Relaxed structures from a DFT study of these cases:
- Pd (Fm-3m)
- pseudomorphic Pd on Rh(100)

They can include metastable forms and reference structures, such as a clean host or a free molecule. Learned potentials proposed many of the starting structures, and made any amorphous part.

Whole layers (PdRh9), relaxed in r2SCAN+rVV10 with the first 2 atoms held:
10
Lattice="2.6787 0 0 0 2.6787 0 0 0 37.2" pbc="T T F"
Rh 0 0 2
Rh 1.339 1.339 3.894
Rh 0 0 5.779
Rh 1.339 1.339 7.689
Rh 0 0 9.576
Rh 1.339 1.339 11.463
Rh 0 0 13.361
Rh 1.339 1.339 15.27
Rh 0 0 17.119
Pd 1.339 1.339 19.062

Whole layers (PdRh9), relaxed in PBEsol with the first 2 atoms held:
10
Lattice="2.673 0 0 0 2.673 0 0 0 37.1215" pbc="T T F"
Rh 0 0 1.996
Rh 1.337 1.337 3.886
Rh 0 0 5.766
Rh 1.337 1.337 7.67
Rh 0 0 9.554
Rh 1.337 1.337 11.438
Rh 0 0 13.331
Rh 1.337 1.337 15.235
Rh 0 0 17.082
Pd 1.337 1.337 19.004

Whole layers (PdRh9), relaxed in rev-vdW-DF2 with the first 2 atoms held:
10
Lattice="2.6953 0 0 0 2.6953 0 0 0 37.4306" pbc="T T F"
Rh 0 0 2.012
Rh 1.348 1.348 3.918
Rh 0 0 5.814
Rh 1.348 1.348 7.734
Rh 0 0 9.633
Rh 1.348 1.348 11.532
Rh 0 0 13.442
Rh 1.348 1.348 15.362
Rh 0 0 17.224
Pd 1.348 1.348 19.176

Whole layers (PdRh9), relaxed in RPBE with the first 2 atoms held:
10
Lattice="2.725 0 0 0 2.725 0 0 0 37.8443" pbc="T T F"
Rh 0 0 2.035
Rh 1.363 1.363 3.961
Rh 0 0 5.877
Rh 1.363 1.363 7.819
Rh 0 0 9.739
Rh 1.363 1.363 11.66
Rh 0 0 13.59
Rh 1.363 1.363 15.532
Rh 0 0 17.411
Pd 1.363 1.363 19.394

Whole layers (Pd2Rh9), relaxed in PBEsol with the first 2 atoms held:
11
Lattice="2.673 0 0 0 2.673 0 0 0 37.1215" pbc="T T F"
Rh 0 0 1.996
Rh 1.337 1.337 3.886
Rh 0 0 5.767
Rh 1.337 1.337 7.671
Rh 0 0 9.556
Rh 1.337 1.337 11.44
Rh 0 0 13.335
Rh 1.337 1.337 15.233
Rh 0 0 17.089
Pd 1.337 1.337 19.035
Pd 0 0 21.024

Whole layers (Pd2Rh9), relaxed in rev-vdW-DF2 with the first 2 atoms held:
11
Lattice="2.6953 0 0 0 2.6953 0 0 0 37.4306" pbc="T T F"
Rh 0 0 2.012
Rh 1.348 1.348 3.918
Rh 0 0 5.814
Rh 1.348 1.348 7.734
Rh 0 0 9.635
Rh 1.348 1.348 11.535
Rh 0 0 13.445
Rh 1.348 1.348 15.358
Rh 0 0 17.23
Pd 1.348 1.348 19.198
Pd 0 0 21.22

Whole layers (Pd2Rh9), relaxed in RPBE with the first 2 atoms held:
11
Lattice="2.725 0 0 0 2.725 0 0 0 37.8443" pbc="T T F"
Rh 0 0 2.035
Rh 1.363 1.363 3.961
Rh 0 0 5.877
Rh 1.363 1.363 7.819
Rh 0 0 9.74
Rh 1.363 1.363 11.66
Rh 0 0 13.591
Rh 1.363 1.363 15.526
Rh 0 0 17.415
Pd 1.363 1.363 19.417
Pd 0 0 21.482

Whole layers (Pd2Rh9), relaxed in r2SCAN+rVV10 with the first 2 atoms held:
11
Lattice="2.6787 0 0 0 2.6787 0 0 0 37.2" pbc="T T F"
Rh 0 0 2
Rh 1.339 1.339 3.894
Rh 0 0 5.779
Rh 1.339 1.339 7.688
Rh 2.678 0 9.575
Rh 1.339 1.339 11.462
Rh 2.678 0 13.361
Rh 1.339 1.339 15.265
Rh 2.678 0 17.119
Pd 1.339 1.339 19.078
Pd 2.678 1.339 21.368

Whole layers (Pd2Rh9), relaxed in r2SCAN+rVV10 with the first 2 atoms held:
11
Lattice="2.6787 0 0 0 2.6787 0 0 0 37.2" pbc="T T F"
Rh 0 0 2
Rh 1.339 1.339 3.894
Rh 2.678 0 5.779
Rh 1.339 1.339 7.687
Rh 2.678 0 9.573
Rh 1.338 1.339 11.461
Rh 2.677 0 13.361
Rh 1.337 1.339 15.261
Rh 2.676 0 17.102
Pd 1.336 0 19.348
Pd 2.675 1.339 21.371

Whole layers (Pd2Rh9), relaxed in r2SCAN+rVV10 with the first 2 atoms held:
11
Lattice="2.6787 0 0 0 2.6787 0 0 0 37.2" pbc="T T F"
Rh 0 0 2
Rh 1.339 1.339 3.894
Rh 0.001 0 5.781
Rh 1.341 1.339 7.69
Rh 0.002 0 9.577
Rh 1.343 1.339 11.467
Rh 0.004 0 13.368
Rh 1.344 1.339 15.27
Rh 0.006 0 17.118
Pd 1.347 0 19.354
Pd 0.009 0 21.644

Whole layers (Pd2Rh9), relaxed in r2SCAN+rVV10 with the first 2 atoms held:
11
Lattice="2.6787 0 0 0 2.6787 0 0 0 37.2" pbc="T T F"
Rh 0 0 2
Rh 1.339 1.339 3.894
Rh 0 2.678 5.779
Rh 1.339 1.339 7.688
Rh 0 2.678 9.576
Rh 1.339 1.338 11.463
Rh 2.678 2.677 13.362
Rh 1.339 1.337 15.264
Rh 2.678 2.676 17.122
Pd 1.339 1.336 19.079
Pd 2.678 2.675 21.093

Whole layers (Pd3Rh9), relaxed in PBEsol with the first 2 atoms held:
12
Lattice="2.673 0 0 0 2.673 0 0 0 37.1215" pbc="T T F"
Rh 0 0 1.996
Rh 1.337 1.337 3.886
Rh 0 0 5.767
Rh 1.337 1.337 7.67
Rh 0 0 9.555
Rh 1.337 1.337 11.44
Rh 0 0 13.334
Rh 1.337 1.337 15.233
Rh 0 0 17.085
Pd 1.337 1.337 19.04
Pd 0 0 21.059
Pd 1.337 1.337 23.046

Whole layers (Pd3Rh9), relaxed in rev-vdW-DF2 with the first 2 atoms held:
12
Lattice="2.6953 0 0 0 2.6953 0 0 0 37.4306" pbc="T T F"
Rh 0 0 2.012
Rh 1.348 1.348 3.918
Rh 0 0 5.814
Rh 1.348 1.348 7.734
Rh 0.001 0.001 9.635
Rh 1.348 1.348 11.535
Rh 0.001 0.001 13.445
Rh 1.349 1.349 15.359
Rh 0.001 0.001 17.227
Pd 1.349 1.349 19.204
Pd 0.002 0.002 21.25
Pd 1.349 1.349 23.272

Whole layers (Pd3Rh9), relaxed in RPBE with the first 2 atoms held:
12
Lattice="2.725 0 0 0 2.725 0 0 0 37.8443" pbc="T T F"
Rh 0 0 2.035
Rh 1.363 1.363 3.961
Rh 2.724 2.724 5.876
Rh 1.361 1.361 7.817
Rh 2.723 2.723 9.738
Rh 1.36 1.36 11.658
Rh 2.722 2.722 13.588
Rh 1.359 1.359 15.523
Rh 2.721 2.721 17.407
Pd 1.358 1.358 19.418
Pd 2.72 2.72 21.509
Pd 1.357 1.357 23.573

Whole layers (Pd3Rh9), relaxed in r2SCAN+rVV10 with the first 2 atoms held:
12
Lattice="2.6787 0 0 0 2.6787 0 0 0 37.2" pbc="T T F"
Rh 0 0 2
Rh 1.339 1.339 3.894
Rh 2.677 0 5.779
Rh 1.336 1.339 7.688
Rh 2.674 0 9.575
Rh 1.334 1.339 11.462
Rh 2.672 0 13.361
Rh 1.331 1.339 15.265
Rh 2.67 0 17.115
Pd 1.329 1.339 19.091
Pd 2.667 1.339 21.38
Pd 1.327 1.339 23.657

Whole layers (Pd3Rh9), relaxed in r2SCAN+rVV10 with the first 2 atoms held:
12
Lattice="2.6787 0 0 0 2.6787 0 0 0 37.2" pbc="T T F"
Rh 0 0 2
Rh 1.339 1.339 3.894
Rh 0 0 5.779
Rh 1.339 1.339 7.688
Rh 0 0 9.576
Rh 1.339 1.339 11.464
Rh 0 2.678 13.362
Rh 1.339 1.339 15.264
Rh 0 2.678 17.119
Pd 1.339 1.339 19.083
Pd 0 0 21.116
Pd 1.339 1.339 23.132

Whole layers (Pd3Rh9), relaxed in r2SCAN+rVV10 with the first 2 atoms held:
12
Lattice="2.6787 0 0 0 2.6787 0 0 0 37.2" pbc="T T F"
Rh 0 0 2
Rh 1.339 1.339 3.894
Rh 0 0 5.78
Rh 1.34 1.339 7.689
Rh 0.001 0 9.575
Rh 1.34 1.339 11.464
Rh 0.001 0 13.365
Rh 1.341 1.339 15.267
Rh 0.002 0 17.106
Pd 1.342 0 19.359
Pd 0.004 1.339 21.4
Pd 1.344 1.339 23.69

Whole layers (Pd3Rh9), relaxed in r2SCAN+rVV10 with the first 2 atoms held:
12
Lattice="2.6787 0 0 0 2.6787 0 0 0 37.2" pbc="T T F"
Rh 0 0 2
Rh 1.339 1.339 3.894
Rh 2.678 0 5.779
Rh 1.337 1.339 7.687
Rh 2.675 0 9.574
Rh 1.335 1.339 11.462
Rh 2.673 0 13.363
Rh 1.333 1.339 15.264
Rh 2.67 0 17.105
Pd 1.328 0 19.352
Pd 2.665 0 21.655
Pd 1.324 1.339 23.673

Whole layers (Pd3Rh9), relaxed in r2SCAN+rVV10 with the first 2 atoms held:
12
Lattice="2.6787 0 0 0 2.6787 0 0 0 37.2" pbc="T T F"
Rh 0 0 2
Rh 1.339 1.339 3.894
Rh 2.676 0 5.78
Rh 1.334 1.339 7.688
Rh 2.67 0 9.574
Rh 1.329 1.339 11.463
Rh 2.666 0 13.365
Rh 1.324 1.339 15.267
Rh 2.661 0 17.107
Pd 1.317 0 19.363
Pd 2.654 0 21.649
Pd 1.314 0 23.932

Whole layers (PdRh9, net moment 1.5 μB), relaxed in r2SCAN+rVV10 with the first 2 atoms held:
10
Lattice="2.6787 0 0 0 2.6787 0 0 0 37.2" pbc="T T F"
Rh 0 0 2
Rh 1.339 1.339 3.894
Rh 0 0 5.78
Rh 1.339 1.339 7.687
Rh 0 0 9.575
Rh 1.339 1.339 11.468
Rh 0 0 13.369
Rh 1.339 1.339 15.228
Pd 0 0 17.22
Rh 1.339 1.339 19.172

Whole layers (PdRh9), relaxed in PBEsol with the first 2 atoms held:
10
Lattice="2.673 0 0 0 2.673 0 0 0 37.1215" pbc="T T F"
Rh 0 0 1.996
Rh 1.337 1.337 3.886
Rh 0 0 5.767
Rh 1.337 1.337 7.669
Rh 0 0 9.555
Rh 1.337 1.337 11.442
Rh 0 0 13.337
Rh 1.337 1.337 15.202
Pd 0 0 17.164
Rh 1.337 1.337 19.069

Whole layers (PdRh9), relaxed in rev-vdW-DF2 with the first 2 atoms held:
10
Lattice="2.6953 0 0 0 2.6953 0 0 0 37.4306" pbc="T T F"
Rh 0 0 2.012
Rh 1.348 1.348 3.918
Rh 0 0 5.815
Rh 1.348 1.348 7.732
Rh 0 0 9.634
Rh 1.348 1.348 11.537
Rh 0 0 13.448
Rh 1.348 1.348 15.328
Pd 0 0 17.308
Rh 1.348 1.348 19.241

Whole layers (PdRh9, net moment 0.8 μB), relaxed in RPBE with the first 2 atoms held:
10
Lattice="2.725 0 0 0 2.725 0 0 0 37.8443" pbc="T T F"
Rh 0 0 2.035
Rh 1.363 1.363 3.961
Rh 0 0 5.878
Rh 1.363 1.363 7.817
Rh 0 0 9.739
Rh 1.363 1.363 11.664
Rh 0 0 13.597
Rh 1.363 1.363 15.492
Pd 0 0 17.512
Rh 1.363 1.363 19.486
